Relaxed structures: P-6m2 WN(10-10) on R-3m CaCN2(01-12)

12 cells of WN(10-10) on 5 of CaCN2(01-12), with [1-219] along [4-3-11]; the film is strained by +0.7% and −0.7% in the plane and +0.1% along its normal. The learned potential PET-MAD placed the film on the substrate, for up to three pairs of terminations. DFT then relaxed up to 6 Å on each side of the interface, with the rest of the substrate held and the rest of the film rigid, and the same atoms of each slab alone.

The strained slab of P-6m2 WN(10-10) alone (60 N and 60 W atoms), relaxed in r2SCAN+rVV10:
120
Lattice="-7.3338 5.3789 0 -3.6669 -10.7578 0 0 0 24" pbc="T T F"
N -4.582 -9.317 6.748
N -3.666 -6.627 6.748
N -6.416 -5.731 6.748
N -9.166 -4.834 6.748
N -2.749 -3.938 6.748
N -5.499 -3.041 6.748
N -8.249 -2.145 6.748
N -1.832 -1.248 6.748
N -4.582 -0.352 6.748
N -7.333 0.545 6.748
N -3.666 2.337 6.748
N -6.416 3.234 6.748
W -5.499 -7.524 7.461
W -8.249 -6.627 7.461
W -4.582 -4.834 7.461
W -7.332 -3.938 7.461
W -10.082 -3.041 7.461
W -3.665 -2.145 7.461
W -6.415 -1.248 7.461
W -9.166 -0.352 7.461
W -2.748 0.545 7.461
W -5.499 1.441 7.461
W -8.249 2.338 7.461
W -7.332 5.027 7.461
N -4.125 -7.972 9.127
N -6.876 -7.075 9.127
N -9.625 -6.179 9.127
N -3.208 -5.282 9.127
N -5.957 -4.386 9.127
N -8.709 -3.489 9.127
N -2.291 -2.593 9.127
N -5.042 -1.696 9.127
N -7.791 -0.8 9.127
N -1.374 0.096 9.127
N -4.124 0.993 9.127
N -6.875 1.889 9.127
W -5.959 -8.868 9.892
W -5.042 -6.18 9.892
W -7.792 -5.282 9.892
W -10.543 -4.386 9.892
W -4.125 -3.489 9.892
W -6.876 -2.594 9.892
W -9.626 -1.697 9.892
W -3.209 -0.801 9.892
W -5.958 0.097 9.892
W -8.709 0.992 9.892
W -5.042 2.785 9.892
W -7.792 3.682 9.892
N -4.582 -9.319 11.554
N -3.665 -6.63 11.554
N -6.415 -5.733 11.554
N -9.166 -4.837 11.554
N -2.749 -3.94 11.554
N -5.499 -3.044 11.554
N -8.249 -2.147 11.554
N -1.832 -1.251 11.554
N -4.582 -0.354 11.554
N -7.332 0.542 11.554
N -3.665 2.335 11.554
N -6.415 3.232 11.554
W -5.497 -7.525 12.377
W -8.248 -6.628 12.377
W -4.581 -4.835 12.377
W -7.331 -3.939 12.377
W -10.081 -3.042 12.377
W -3.664 -2.146 12.377
W -6.414 -1.249 12.377
W -9.164 -0.353 12.377
W -2.747 0.544 12.377
W -5.497 1.44 12.377
W -8.248 2.337 12.377
W -7.331 5.026 12.377
N -4.121 -7.973 14.009
N -6.871 -7.077 14.009
N -9.621 -6.18 14.009
N -3.204 -5.284 14.009
N -5.954 -4.387 14.009
N -8.704 -3.491 14.009
N -2.287 -2.594 14.009
N -5.037 -1.698 14.009
N -7.788 -0.801 14.009
N -1.371 0.095 14.009
N -4.121 0.992 14.009
N -6.871 1.888 14.009
W -5.948 -8.87 14.852
W -5.032 -6.181 14.852
W -7.782 -5.285 14.852
W -10.532 -4.388 14.852
W -4.115 -3.492 14.852
W -6.865 -2.595 14.852
W -9.615 -1.699 14.852
W -3.198 -0.802 14.852
W -5.948 0.094 14.852
W -8.699 0.991 14.852
W -5.032 2.784 14.852
W -7.782 3.68 14.852
N -4.576 -9.319 16.506
N -3.66 -6.63 16.506
N -6.41 -5.733 16.506
N -9.16 -4.837 16.506
N -2.743 -3.94 16.506
N -5.493 -3.044 16.506
N -8.243 -2.147 16.506
N -1.826 -1.251 16.506
N -4.576 -0.354 16.506
N -7.327 0.542 16.506
N -3.66 2.335 16.506
N -6.41 3.232 16.506
W -5.496 -7.527 17.218
W -8.246 -6.63 17.218
W -4.579 -4.837 17.218
W -7.329 -3.941 17.218
W -10.08 -3.044 17.218
W -3.663 -2.148 17.218
W -6.413 -1.251 17.218
W -9.163 -0.355 17.218
W -2.746 0.542 17.218
W -5.496 1.438 17.218
W -8.246 2.335 17.218
W -7.329 5.024 17.218
